Relaxed structures from a DFT study of interstitial H in amorphous In-Ga-Zn oxide (In:Ga:Zn = 1:3:6)

They can include metastable forms and reference structures, such as a clean host or a free molecule. Learned potentials proposed many of the starting structures, and made any amorphous part.

A periodic cell (Ga21HIn7O84Zn42, charge +1), relaxed in r2SCAN:
155
Lattice="12.5908 0 0 0 12.5908 0 0 0 12.5908" pbc="T T T"
O 7.536 7.228 0.127
O 2.703 7.507 0.126
Zn 1.513 0.373 0.301
Ga 1.256 6.455 0.415
O 11.16 4.182 0.596
O 10.754 9.217 0.614
Zn 0.33 3.405 0.969
Zn 10.758 7.269 1.006
Ga 9.5 0.729 1.134
Ga 11.804 10.694 1.092
O 7.72 0.209 1.202
Zn 9.022 10.127 1.193
O 1.637 4.896 1.305
O 10.301 11.718 1.346
Zn 4.658 10.902 1.44
O 8.297 3.996 1.505
O 3.962 2.223 1.617
Ga 6.493 3.245 1.575
O 5.42 9.034 1.564
O 2.891 10.178 1.743
O 5.758 4.922 1.807
In 7.563 6.046 1.758
O 0.024 7.002 1.758
In 3.482 8.24 1.89
Zn 2.982 3.753 2.074
O 1.843 0.156 2.298
O 9.5 6.606 2.268
Zn 10.1 3.773 2.374
O 9.975 1.795 2.565
O 0.11 10.298 2.646
Zn 6.763 0.402 2.885
O 1.074 3.09 2.899
O 8.22 10.009 2.944
O 5.03 12.086 2.907
Zn 3.664 0.949 2.992
Zn 0.341 5.203 2.975
Ga 1.815 10.946 2.997
O 6.561 2.308 3.139
O 3.475 6.755 3.245
Zn 6.599 8.929 3.187
Zn 0.717 1.294 3.314
Zn 12.523 8.43 3.253
Zn 4.954 5.575 3.443
O 6.767 6.969 3.549
O 11.182 4.695 3.625
O 3.747 3.981 3.914
Ga 10.209 6.234 3.907
Ga 10.24 1.175 4.253
O 1.57 8.496 4.292
O 11.094 7.739 4.414
Ga 8.578 10.902 4.482
O 12.023 1.101 4.612
O 7.433 12.404 4.643
In 5.399 2.906 4.747
Zn 2.024 3.692 4.712
Ga 2.354 6.926 4.71
O 2.61 11.108 4.652
O 1.129 5.511 4.834
O 5.791 9.673 4.78
O 4.192 1.155 4.935
In 4.729 11.473 4.906
O 10.064 12.013 4.899
O 8.982 5.48 5.088
Ga 7.283 6.143 5.12
O 5.858 4.969 5.251
O 9.328 2.136 5.559
Zn 1.632 9.811 5.787
O 12.308 10.273 5.803
O 8.843 9.757 5.932
Ga 7.864 1.047 6.006
Zn 12.371 2.238 6.143
O 1.684 2.507 6.125
Zn 9.703 4.014 6.212
O 3.326 6.773 6.232
In 10.959 8.742 6.222
Ga 11.449 11.82 6.189
O 6.568 2.28 6.402
Zn 6.067 8.735 6.351
Zn 0.133 5.684 6.615
O 7.172 7.162 6.641
Zn 4.565 5.297 6.671
O 11.586 3.927 6.784
O 4.991 11.819 6.926
In 3.995 1.218 7.089
O 12.181 0.558 7.197
O 12.367 7.475 7.254
O 3.987 3.473 7.363
Ga 8.693 10.749 7.482
O 8.025 12.498 7.46
O 2.271 9.28 7.567
Zn 2.067 3.452 7.738
O 10.513 10.995 7.738
O 9.861 7.814 7.833
O 4.885 8.86 7.821
O 8.993 4.95 7.933
Ga 3.445 7.672 7.874
Ga 8.365 6.718 7.975
Zn 3.609 10.74 8.021
O 2.611 12.521 7.977
H 10.681 7.352 8.106
Zn 6.514 2.838 8.281
Ga 0.951 0.436 8.428
O 1.002 4.981 8.354
O 4.462 6.11 8.452
Zn 12.143 3.58 8.645
Zn 0.772 8.409 8.632
In 6.299 12.253 8.71
O 5.253 1.448 8.824
O 7.519 10.174 8.787
O 0.998 2.199 9.078
Zn 4.245 4.184 9.249
O 8.121 2.539 9.447
Ga 11.077 11.586 9.428
Ga 9.199 4.027 9.503
O 2.365 7.349 9.486
Zn 5.837 9.274 9.455
O 6.097 4.373 9.585
O 7.639 7.136 9.585
O 4.896 11.015 9.598
O 0.339 11.674 9.556
Zn 5.851 6.438 9.739
O 10.7 0.734 9.821
Ga 1.755 5.643 9.935
O 10.961 3.761 10.134
O 0.107 8.981 10.347
Zn 8.907 1.043 10.366
O 2.771 4.158 10.428
Zn 8.354 10.439 10.537
O 10.222 10.41 10.537
O 7.501 12.365 10.626
Zn 1.98 2.412 10.814
O 5.218 8.076 10.855
Ga 0.935 10.509 10.907
Zn 6.863 3.433 11.028
Zn 3.249 8.357 11.034
O 2.7 10.207 11.006
Zn 3.816 11.78 10.966
O 8.52 4.648 11.134
Zn 11.508 1.806 11.181
Zn 8.544 6.656 11.23
Zn 10.992 8.746 11.185
O 0.61 5.884 11.362
Zn 11.392 5.221 11.474
O 2.941 0.857 11.569
O 10.439 6.921 11.622
O 9.713 1.706 12.178
O 0.524 2.032 12.205
O 7.582 10.206 12.347
Ga 6.926 11.995 12.346
Zn 6.276 8.601 12.435
O 0.37 11.41 12.441
O 6.218 2.488 12.493
Zn 9.377 3.595 12.506
O 5.114 12.066 12.535
Zn 4.541 1.473 12.559

A periodic cell (Ga21HIn7O84Zn42, charge +1), relaxed in HSE06:
155
Lattice="12.5908 0 0 0 12.5908 0 0 0 12.5908" pbc="T T T"
O 7.505 7.186 0.115
O 2.706 7.509 0.135
Zn 1.518 0.374 0.299
Ga 1.26 6.458 0.415
O 11.162 4.173 0.586
O 10.762 9.223 0.619
Zn 0.345 3.421 0.946
Zn 10.758 7.275 1.005
Ga 9.49 0.726 1.141
Ga 11.809 10.697 1.091
O 7.719 0.189 1.202
Zn 9.031 10.14 1.2
O 1.647 4.903 1.295
O 10.313 11.727 1.335
O 8.299 4.006 1.512
Zn 4.668 10.9 1.463
O 3.923 2.204 1.612
Ga 6.506 3.259 1.577
O 5.433 9.033 1.568
O 0.027 7.003 1.749
O 5.767 4.928 1.816
In 7.563 6.048 1.762
O 2.909 10.161 1.773
In 3.509 8.233 1.875
Zn 2.988 3.756 2.076
O 1.838 0.147 2.304
O 9.489 6.618 2.26
Zn 10.109 3.756 2.372
O 9.941 1.786 2.575
O 0.115 10.295 2.641
Zn 6.765 0.405 2.892
O 1.084 3.109 2.888
O 5.035 12.08 2.934
Zn 3.672 0.944 3.001
Zn 0.345 5.201 2.978
O 8.241 10.008 2.959
Ga 1.814 10.943 2.995
O 6.532 2.31 3.128
Zn 12.526 8.425 3.249
Zn 6.613 8.933 3.203
Zn 0.722 1.312 3.295
O 3.492 6.787 3.257
Zn 4.957 5.584 3.447
O 11.177 4.71 3.606
O 6.783 6.966 3.551
O 3.76 3.986 3.914
Ga 10.197 6.234 3.891
Ga 10.239 1.175 4.261
O 1.547 8.485 4.316
O 11.079 7.738 4.401
Ga 8.616 10.911 4.482
O 12.015 1.171 4.575
O 7.492 12.421 4.625
In 5.401 2.909 4.745
Zn 2.031 3.701 4.705
Ga 2.359 6.931 4.712
O 2.598 11.097 4.653
O 1.138 5.518 4.831
O 5.774 9.668 4.784
O 4.196 1.168 4.945
In 4.699 11.449 4.909
O 10.106 12.01 4.898
O 8.983 5.474 5.077
Ga 7.287 6.133 5.12
O 5.857 4.97 5.253
O 9.33 2.129 5.568
Zn 1.609 9.806 5.792
O 8.871 9.777 5.937
O 12.284 10.252 5.857
Ga 7.862 1.053 6.005
Zn 12.377 2.238 6.132
O 1.682 2.526 6.119
Zn 9.703 4.012 6.214
O 3.32 6.768 6.237
In 10.952 8.711 6.204
Ga 11.424 11.794 6.235
Zn 6.056 8.717 6.348
O 6.577 2.295 6.385
Zn 0.134 5.672 6.62
O 7.188 7.161 6.63
Zn 4.553 5.289 6.672
O 11.583 3.924 6.79
O 4.979 11.814 6.91
In 4 1.212 7.08
O 12.195 0.548 7.173
O 12.339 7.455 7.266
O 3.981 3.467 7.374
O 7.996 12.49 7.447
Ga 8.685 10.753 7.488
O 2.271 9.273 7.568
Zn 2.061 3.439 7.745
O 9.865 7.803 7.818
O 4.878 8.852 7.816
O 10.487 11.033 7.773
O 8.988 4.946 7.936
Ga 3.443 7.668 7.874
Ga 8.371 6.713 7.97
Zn 3.596 10.748 8.017
O 2.607 12.534 7.959
H 10.695 7.349 8.07
Zn 6.513 2.837 8.276
Ga 0.949 0.435 8.417
O 1 4.974 8.36
O 4.467 6.116 8.451
Zn 12.139 3.58 8.648
Zn 0.77 8.4 8.625
In 6.291 12.247 8.699
O 5.262 1.434 8.791
O 7.516 10.179 8.79
O 0.993 2.19 9.074
Zn 4.243 4.2 9.247
O 8.118 2.543 9.448
Zn 5.817 9.288 9.445
Ga 9.193 4.027 9.503
O 2.365 7.337 9.482
Ga 11.077 11.596 9.454
O 6.089 4.37 9.586
O 7.648 7.119 9.578
O 4.888 11.03 9.586
O 0.337 11.687 9.56
Zn 5.855 6.443 9.74
O 10.695 0.736 9.841
Ga 1.75 5.636 9.935
O 10.952 3.773 10.129
O 0.109 8.995 10.337
Zn 8.897 1.05 10.371
O 2.764 4.155 10.421
Zn 8.359 10.45 10.534
O 10.224 10.411 10.545
O 7.495 12.363 10.626
Zn 1.982 2.4 10.806
O 5.22 8.09 10.851
Ga 0.938 10.514 10.902
Zn 6.858 3.444 11.029
Zn 3.246 8.35 11.032
O 2.698 10.204 11.003
Zn 3.822 11.768 10.981
O 8.521 4.639 11.133
Zn 11.493 1.815 11.2
Zn 8.544 6.646 11.231
Zn 11.004 8.75 11.188
O 0.615 5.888 11.365
Zn 11.393 5.23 11.468
O 2.95 0.855 11.569
O 10.437 6.927 11.623
O 9.701 1.706 12.19
O 0.526 2.029 12.203
O 7.59 10.203 12.345
Ga 6.928 11.982 12.344
Zn 6.286 8.593 12.437
O 0.38 11.401 12.443
O 6.212 2.507 12.503
Zn 9.374 3.599 12.511
O 5.122 12.055 12.546
Zn 4.547 1.469 12.572

A periodic cell (Ga21HIn7O84Zn42, charge +1), relaxed in r2SCAN:
155
Lattice="12.5908 0 0 0 12.5908 0 0 0 12.5908" pbc="T T T"
O 7.613 7.353 0.152
O 2.781 7.57 0.249
Ga 1.291 6.571 0.4
Zn 1.7 0.542 0.48
O 11.203 4.355 0.656
O 10.712 9.324 0.706
Zn 0.292 3.388 0.837
Zn 10.74 7.37 1.06
Ga 9.523 0.815 1.239
O 1.626 4.918 1.164
Ga 11.793 10.776 1.188
O 7.734 0.337 1.252
Zn 8.989 10.228 1.341
O 3.436 1.965 1.389
Zn 4.644 11.006 1.439
Ga 6.626 3.328 1.542
O 8.382 4.071 1.503
O 5.399 9.14 1.52
O 10.298 11.796 1.505
O 5.813 4.976 1.72
O 0.035 7.09 1.741
Zn 2.905 3.698 1.845
In 7.598 6.136 1.753
O 2.885 10.282 1.884
In 3.508 8.353 2.022
O 9.515 6.71 2.349
Zn 10.14 3.771 2.413
O 1.663 0.19 2.486
O 9.92 1.842 2.733
Zn 0.289 5.285 2.692
O 0.063 10.276 2.738
O 0.894 3.09 2.777
Zn 6.715 0.467 2.898
O 4.962 12.199 2.938
Zn 3.522 0.99 3.033
O 6.433 2.371 3.069
O 8.094 10.111 3.059
Ga 1.731 10.993 3.106
Zn 6.493 8.993 3.199
Zn 4.896 5.553 3.302
Zn 0.487 1.373 3.429
O 3.533 6.855 3.368
Zn 12.497 8.43 3.362
O 6.72 7.023 3.499
O 3.755 3.872 3.635
O 11.193 4.761 3.701
Ga 10.113 6.274 3.993
Ga 10.109 1.11 4.39
O 1.179 5.485 4.446
O 1.516 8.489 4.439
Zn 2.094 3.618 4.455
O 11.17 7.618 4.613
O 5.34 9.568 4.635
Ga 8.352 10.997 4.63
O 7.385 0.014 4.695
In 5.344 2.907 4.73
O 11.88 1.094 4.803
Ga 2.317 6.912 4.759
O 2.491 11.157 4.773
In 4.598 11.487 4.896
O 4.032 1.242 4.981
O 8.797 5.448 5.002
O 9.974 11.901 4.977
Ga 7.111 6.192 5.095
O 5.678 4.994 5.193
Zn 12.352 4.573 5.363
O 9.242 2.131 5.686
O 1.088 3.06 5.931
Zn 1.659 9.821 5.916
O 12.293 10.112 5.985
O 7.888 10.01 6.088
Ga 7.768 1.085 6.188
Ga 11.352 11.656 6.24
Zn 9.378 4.024 6.252
Zn 6.14 8.984 6.268
O 6.44 2.349 6.444
O 2.982 6.566 6.422
Zn 12.039 2.113 6.522
In 11.346 8.359 6.539
O 6.984 7.191 6.603
Zn 4.447 5.232 6.682
O 11.275 3.99 6.808
O 5.124 11.822 6.883
In 4.125 1.165 7.17
O 12.169 0.347 7.297
O 3.797 3.377 7.335
O 9.533 8.233 7.577
Zn 1.862 3.255 7.682
H 1.587 5.714 7.694
O 2.221 9.178 7.684
Ga 8.801 9.967 7.665
O 10.377 10.933 7.733
O 8.083 0.246 7.778
O 4.874 8.88 7.761
O 2.654 12.358 7.777
O 8.852 5.12 7.857
Ga 8.289 6.89 7.879
O 12.325 7.182 7.876
Ga 3.478 7.641 7.914
Zn 3.682 10.657 7.993
Zn 11.796 5.334 8.228
Ga 1.051 0.255 8.437
Zn 6.55 2.829 8.353
O 1.282 5.064 8.362
O 4.483 6.058 8.44
In 6.357 12.154 8.746
O 5.304 1.413 8.906
O 1.222 1.998 8.984
Zn 0.867 8.367 8.98
O 7.521 10.154 8.966
Zn 4.219 4.032 9.199
O 8.236 2.719 9.394
Zn 5.858 9.188 9.443
Ga 11.127 11.466 9.37
Zn 8.907 0.939 9.507
Ga 9.226 4.271 9.463
O 7.63 7.144 9.564
O 2.518 7.334 9.629
O 4.895 10.957 9.588
O 0.394 11.535 9.592
O 6.041 4.321 9.652
O 11.013 4.499 9.774
Zn 5.867 6.357 9.752
O 10.717 0.575 9.877
Ga 1.952 5.623 10.098
O 10.25 10.274 10.432
O 2.837 4.082 10.511
O 7.601 12.463 10.626
Zn 1.976 2.318 10.74
O 0.245 8.964 10.692
Zn 8.423 10.561 10.67
O 5.273 8.045 10.884
Zn 6.968 3.411 11.04
Zn 3.892 11.782 10.968
Ga 0.997 10.572 11.121
O 8.535 4.699 11.168
Zn 8.552 6.733 11.223
Zn 3.347 8.412 11.158
O 2.762 10.244 11.21
Zn 11.034 8.771 11.297
Zn 11.545 1.326 11.376
O 0.668 5.989 11.35
O 2.971 0.808 11.51
Zn 11.43 5.357 11.46
O 10.42 6.997 11.723
O 0.55 1.982 12.164
Ga 7.004 12.149 12.346
O 9.928 1.791 12.358
Zn 6.321 8.698 12.44
O 7.616 10.335 12.441
Zn 4.562 1.508 12.5
O 6.208 2.534 12.514
Zn 9.498 3.65 12.472
O 5.186 12.134 12.538
O 0.35 11.569 12.554

A periodic cell (Ga21HIn7O84Zn42, charge +1), relaxed in HSE06:
155
Lattice="12.5908 0 0 0 12.5908 0 0 0 12.5908" pbc="T T T"
O 7.588 7.315 0.152
O 2.774 7.574 0.251
Ga 1.293 6.568 0.405
Zn 1.691 0.531 0.465
O 11.205 4.346 0.65
O 10.722 9.32 0.717
Zn 0.307 3.396 0.82
Zn 10.737 7.366 1.058
O 7.731 0.313 1.25
Ga 9.512 0.806 1.244
O 1.637 4.919 1.153
Ga 11.798 10.771 1.189
Zn 8.996 10.238 1.344
O 3.448 1.973 1.402
Ga 6.62 3.338 1.547
O 8.376 4.075 1.518
O 5.41 9.133 1.528
Zn 4.662 11.001 1.468
O 10.31 11.799 1.489
O 5.816 4.983 1.734
O 0.037 7.085 1.737
In 7.596 6.131 1.763
Zn 2.919 3.705 1.856
O 2.905 10.266 1.91
In 3.529 8.346 2.001
O 9.507 6.707 2.345
Zn 10.14 3.748 2.42
O 1.673 0.183 2.481
O 9.878 1.826 2.742
Zn 0.297 5.282 2.687
O 0.069 10.276 2.737
O 0.915 3.103 2.766
Zn 6.725 0.476 2.91
Zn 3.537 0.983 3.034
O 4.974 12.192 2.969
O 6.414 2.375 3.065
O 8.12 10.104 3.074
Ga 1.733 10.989 3.1
Zn 6.511 8.991 3.211
Zn 4.902 5.571 3.32
Zn 0.498 1.38 3.402
O 3.54 6.882 3.371
Zn 12.494 8.427 3.36
O 6.736 7.017 3.507
O 3.766 3.89 3.646
O 11.191 4.764 3.689
Ga 10.106 6.267 3.98
Ga 10.104 1.106 4.399
O 1.186 5.491 4.437
Zn 2.098 3.633 4.454
O 1.487 8.474 4.463
O 11.15 7.612 4.606
O 5.358 9.571 4.642
Ga 8.388 10.999 4.633
O 7.464 0.036 4.678
In 5.346 2.916 4.728
O 11.87 1.185 4.758
Ga 2.319 6.915 4.755
O 2.483 11.14 4.77
In 4.573 11.458 4.897
O 4.031 1.266 4.986
O 8.802 5.446 5
O 10.02 11.892 4.98
Ga 7.119 6.186 5.102
O 5.684 4.997 5.2
Zn 12.355 4.554 5.338
O 9.256 2.127 5.703
O 1.098 3.072 5.933
Zn 1.628 9.812 5.918
O 12.262 10.075 6.045
O 7.908 10.024 6.09
Ga 7.772 1.099 6.185
Zn 9.389 4.026 6.254
Zn 6.155 8.987 6.273
Ga 11.331 11.619 6.289
O 6.458 2.37 6.421
O 2.988 6.573 6.412
Zn 12.047 2.111 6.496
In 11.334 8.309 6.53
O 7.012 7.195 6.599
Zn 4.435 5.229 6.68
O 11.283 3.997 6.797
O 5.112 11.824 6.861
In 4.115 1.157 7.154
O 12.187 0.336 7.255
O 3.796 3.373 7.34
O 9.537 8.238 7.58
Zn 1.861 3.262 7.684
H 1.569 5.721 7.707
O 2.228 9.177 7.682
Ga 8.799 9.965 7.672
O 8.056 0.256 7.774
O 4.874 8.877 7.756
O 10.348 10.962 7.776
O 2.647 12.367 7.764
O 8.872 5.127 7.865
Ga 8.298 6.889 7.886
O 12.311 7.164 7.874
Ga 3.479 7.642 7.906
Zn 3.673 10.661 7.992
Zn 11.789 5.309 8.232
Zn 6.541 2.825 8.342
Ga 1.044 0.255 8.421
O 1.279 5.068 8.369
O 4.483 6.066 8.436
In 6.346 12.156 8.73
O 5.3 1.402 8.867
O 1.221 1.99 8.974
Zn 0.865 8.354 8.963
O 7.516 10.153 8.963
Zn 4.209 4.052 9.195
O 8.227 2.723 9.389
Zn 5.839 9.206 9.436
Ga 11.118 11.478 9.404
Zn 8.889 0.94 9.498
Ga 9.22 4.265 9.466
O 6.03 4.317 9.646
O 7.637 7.128 9.565
O 2.515 7.325 9.622
O 4.89 10.976 9.575
O 0.383 11.559 9.598
Zn 5.867 6.36 9.748
O 11.004 4.489 9.785
O 10.705 0.594 9.869
Ga 1.942 5.624 10.101
O 2.825 4.085 10.504
O 10.246 10.298 10.469
O 7.583 12.458 10.623
Zn 1.974 2.306 10.73
O 0.233 8.981 10.662
Zn 8.413 10.567 10.661
O 5.272 8.059 10.881
Zn 6.957 3.417 11.034
Zn 3.895 11.772 10.985
Ga 0.995 10.572 11.106
O 8.536 4.686 11.169
Zn 8.549 6.717 11.232
Zn 3.34 8.404 11.15
O 2.755 10.239 11.191
Zn 11.037 8.781 11.304
Zn 11.52 1.357 11.372
O 0.671 5.996 11.356
O 2.98 0.811 11.515
Zn 11.429 5.368 11.457
O 10.416 7.005 11.721
O 0.545 1.978 12.155
Ga 7.001 12.135 12.344
O 9.918 1.792 12.376
Zn 6.328 8.686 12.445
O 7.619 10.329 12.439
Zn 4.566 1.502 12.518
O 6.205 2.55 12.522
Zn 9.489 3.653 12.49
O 0.365 11.542 12.559
O 5.188 12.123 12.55

A periodic cell (Ga21HIn7O84Zn42, charge +1), relaxed in r2SCAN:
155
Lattice="12.5908 0 0 0 12.5908 0 0 0 12.5908" pbc="T T T"
O 7.55 7.281 0.107
O 2.727 7.522 0.173
Zn 1.47 0.4 0.285
Ga 1.263 6.485 0.443
O 10.674 9.259 0.639
O 11.176 4.267 0.661
Zn 0.302 3.389 0.965
Zn 10.745 7.306 1.047
Ga 11.763 10.706 1.087
O 7.732 0.246 1.227
Ga 9.509 0.78 1.159
O 1.593 4.914 1.33
Zn 8.953 10.232 1.313
Zn 4.697 10.95 1.397
O 10.304 11.763 1.414
Ga 6.514 3.328 1.54
O 8.296 4.083 1.498
O 5.418 9.071 1.51
O 3.848 2.226 1.569
O 2.915 10.225 1.733
O 5.737 4.988 1.781
In 7.543 6.127 1.761
O 0.021 7.042 1.771
In 3.51 8.288 1.934
Zn 2.948 3.781 2.048
O 1.753 0.206 2.268
O 9.463 6.707 2.312
Zn 10.067 3.783 2.407
O 9.898 1.827 2.638
O 0.12 10.28 2.61
Zn 6.725 0.48 2.867
O 0.988 3.079 2.898
Ga 1.792 11.011 2.925
O 4.993 12.158 2.865
Zn 3.592 0.988 2.976
Zn 0.284 5.203 2.984
O 8.071 10.133 3.041
O 6.526 2.383 3.091
Zn 6.495 8.983 3.216
Zn 0.587 1.295 3.32
O 3.446 6.818 3.312
Zn 12.54 8.436 3.264
Zn 4.915 5.607 3.421
O 6.731 7.024 3.552
O 11.125 4.722 3.668
O 3.707 3.996 3.884
Ga 10.156 6.265 3.933
Ga 10.119 1.164 4.309
O 11.128 7.718 4.443
O 1.5 8.492 4.448
O 11.912 1.004 4.628
Ga 8.3 11.024 4.619
O 2.525 11.223 4.602
O 7.274 0.002 4.715
In 5.37 2.921 4.696
Zn 1.987 3.662 4.672
O 5.361 9.574 4.666
O 1.121 5.496 4.826
Ga 2.333 6.93 4.79
O 4.142 1.185 4.924
In 4.666 11.523 4.858
O 9.883 11.992 4.963
O 8.927 5.558 5.135
Ga 7.212 6.217 5.148
O 5.815 4.994 5.207
O 9.277 2.195 5.61
Zn 1.555 9.979 5.713
O 12.213 10.257 5.813
Ga 7.804 1.141 6.135
Zn 12.306 2.16 6.143
O 1.596 2.518 6.096
O 7.901 9.974 6.058
Zn 9.703 4.08 6.221
Ga 11.287 11.773 6.197
In 11.285 8.491 6.334
Zn 6.126 8.952 6.3
O 6.448 2.36 6.424
O 3.233 6.667 6.356
Zn 0.21 5.509 6.63
Zn 4.566 5.189 6.664
O 7.047 7.196 6.685
O 11.576 3.867 6.813
O 5.037 11.824 6.89
In 4.086 1.228 7.101
O 12.135 0.47 7.196
O 0 7.3 7.329
O 3.948 3.438 7.421
O 9.624 8.265 7.58
Ga 8.805 9.971 7.64
O 8.08 0.249 7.714
Zn 2.044 3.356 7.742
O 1.916 9.72 7.693
O 10.364 10.977 7.7
O 4.72 8.922 7.765
O 9.125 5.122 7.932
Ga 8.434 6.864 7.899
O 2.627 12.555 7.939
Ga 3.656 7.443 7.976
Zn 3.681 10.794 8.009
H 1.337 10.394 8.101
Zn 6.521 2.838 8.324
Ga 0.943 0.406 8.39
O 1.033 4.896 8.413
O 4.651 5.985 8.472
Zn 12.134 3.534 8.677
In 6.348 12.198 8.699
Zn 0.763 8.173 8.818
O 5.281 1.424 8.869
O 7.492 10.143 8.913
O 0.974 2.139 9.079
Zn 4.291 4.062 9.32
Zn 8.909 0.909 9.446
O 8.2 2.676 9.373
Zn 5.808 9.237 9.427
O 0.378 11.502 9.42
Ga 11.091 11.495 9.355
Ga 9.252 4.176 9.501
O 2.466 7.292 9.466
O 7.736 7.155 9.565
O 4.907 11.006 9.593
O 6.114 4.308 9.717
O 10.745 0.637 9.791
Zn 6.014 6.327 9.814
Ga 1.801 5.564 9.97
O 10.979 3.793 10.159
O 10.238 10.286 10.42
O 2.804 4.099 10.484
O 0.171 8.895 10.472
Zn 8.395 10.537 10.624
O 7.6 12.444 10.58
Zn 1.94 2.375 10.817
O 5.252 8.031 10.827
Ga 0.955 10.479 10.935
Zn 7.026 3.305 11.044
O 2.726 10.195 11.011
Zn 3.838 11.787 10.962
Zn 3.308 8.354 11.093
Zn 11.393 1.748 11.207
O 8.552 4.694 11.15
Zn 8.594 6.698 11.242
Zn 10.998 8.724 11.235
O 0.659 5.915 11.366
Zn 11.442 5.226 11.504
O 2.915 0.832 11.56
O 10.479 6.913 11.677
O 0.471 2.032 12.179
O 9.77 1.777 12.267
Ga 6.979 12.144 12.295
Zn 6.318 8.675 12.398
O 7.581 10.309 12.392
O 0.324 11.417 12.406
Zn 4.523 1.494 12.548
O 6.22 2.483 12.511
Zn 9.421 3.638 12.517
O 5.156 12.122 12.491

A periodic cell (Ga21HIn7O84Zn42, charge +1), relaxed in HSE06:
155
Lattice="12.5908 0 0 0 12.5908 0 0 0 12.5908" pbc="T T T"
O 7.526 7.243 0.101
O 2.728 7.522 0.178
Zn 1.477 0.403 0.284
Ga 1.266 6.484 0.443
O 10.687 9.262 0.647
O 11.178 4.266 0.654
Zn 0.312 3.401 0.944
Zn 10.746 7.307 1.047
Ga 11.769 10.709 1.09
O 7.731 0.232 1.224
Ga 9.501 0.776 1.168
O 1.602 4.916 1.317
Zn 8.963 10.241 1.321
Zn 4.703 10.946 1.418
O 10.314 11.768 1.405
Ga 6.522 3.34 1.54
O 8.298 4.088 1.507
O 5.424 9.067 1.514
O 3.809 2.208 1.56
O 5.745 4.993 1.788
In 7.544 6.124 1.765
O 0.026 7.041 1.766
O 2.927 10.209 1.76
In 3.528 8.28 1.919
Zn 2.954 3.783 2.051
O 1.75 0.197 2.274
O 9.455 6.713 2.307
Zn 10.073 3.766 2.41
O 0.124 10.278 2.609
O 9.87 1.815 2.651
Zn 6.729 0.484 2.873
O 0.992 3.095 2.888
Ga 1.791 11.007 2.925
O 4.997 12.152 2.887
Zn 3.602 0.983 2.979
Zn 0.285 5.202 2.983
O 6.494 2.384 3.079
O 8.088 10.131 3.054
Zn 6.508 8.981 3.226
Zn 0.592 1.31 3.307
O 3.46 6.845 3.32
Zn 12.538 8.434 3.265
Zn 4.92 5.615 3.426
O 6.747 7.018 3.554
O 11.119 4.735 3.654
O 3.718 3.998 3.884
Ga 10.146 6.266 3.922
Ga 10.12 1.157 4.318
O 11.11 7.717 4.438
O 1.478 8.48 4.47
O 11.909 1.044 4.604
Ga 8.317 11.027 4.625
O 2.517 11.208 4.603
O 7.325 0.019 4.704
In 5.372 2.925 4.695
Zn 1.99 3.672 4.665
O 5.374 9.584 4.669
O 1.131 5.503 4.822
Ga 2.338 6.936 4.789
O 4.15 1.193 4.932
In 4.639 11.506 4.858
O 9.908 11.982 4.967
O 8.928 5.555 5.128
Ga 7.215 6.21 5.149
O 5.814 4.996 5.208
O 9.287 2.189 5.617
Zn 1.526 9.978 5.715
O 12.185 10.234 5.856
Ga 7.807 1.153 6.132
Zn 12.309 2.158 6.135
O 1.591 2.534 6.088
O 7.91 9.988 6.064
Zn 9.705 4.08 6.223
Ga 11.266 11.75 6.233
In 11.277 8.457 6.326
Zn 6.134 8.956 6.301
O 6.465 2.383 6.404
O 3.233 6.669 6.355
Zn 0.216 5.504 6.632
Zn 4.554 5.182 6.661
O 7.064 7.197 6.676
O 11.578 3.867 6.815
O 5.028 11.823 6.873
In 4.087 1.223 7.091
O 12.141 0.458 7.18
O 12.569 7.29 7.341
O 3.943 3.43 7.423
O 9.622 8.264 7.57
Ga 8.804 9.964 7.645
O 8.059 0.263 7.713
Zn 2.039 3.342 7.744
O 1.911 9.733 7.697
O 10.34 10.995 7.731
O 4.715 8.918 7.762
O 9.121 5.121 7.936
Ga 8.437 6.861 7.898
O 2.62 12.571 7.921
Ga 3.662 7.438 7.972
Zn 3.676 10.805 8.002
H 1.335 10.401 8.107
Zn 6.523 2.833 8.316
Ga 0.938 0.405 8.38
O 1.038 4.891 8.414
O 4.657 5.988 8.466
Zn 12.133 3.541 8.678
In 6.343 12.198 8.687
O 5.285 1.413 8.835
Zn 0.772 8.177 8.81
O 7.49 10.14 8.912
O 0.967 2.132 9.072
Zn 4.287 4.074 9.312
Zn 8.896 0.91 9.443
O 8.197 2.68 9.372
Zn 5.79 9.253 9.42
O 0.374 11.513 9.425
Ga 11.089 11.499 9.376
Ga 9.246 4.175 9.501
O 2.468 7.282 9.457
O 7.744 7.139 9.562
O 4.902 11.024 9.578
O 6.106 4.305 9.711
O 10.733 0.637 9.798
Zn 6.016 6.328 9.813
Ga 1.799 5.56 9.968
O 10.972 3.808 10.151
O 10.237 10.292 10.433
O 2.798 4.096 10.474
O 0.171 8.908 10.461
Zn 8.393 10.542 10.619
O 7.586 12.437 10.58
Zn 1.94 2.364 10.809
O 5.253 8.044 10.823
Ga 0.958 10.482 10.932
Zn 7.017 3.314 11.04
O 2.724 10.193 11.011
Zn 3.845 11.777 10.975
Zn 3.306 8.348 11.091
Zn 11.382 1.743 11.219
O 8.553 4.683 11.15
Zn 8.595 6.685 11.246
Zn 11.01 8.732 11.242
O 0.665 5.92 11.364
Zn 11.443 5.237 11.496
O 2.924 0.83 11.558
O 10.477 6.92 11.677
O 0.473 2.027 12.175
O 9.772 1.779 12.288
Ga 6.981 12.127 12.296
Zn 6.327 8.663 12.405
O 7.588 10.303 12.392
O 0.335 11.408 12.411
O 6.216 2.502 12.517
Zn 9.423 3.643 12.524
O 5.161 12.112 12.501
Zn 4.53 1.492 12.558
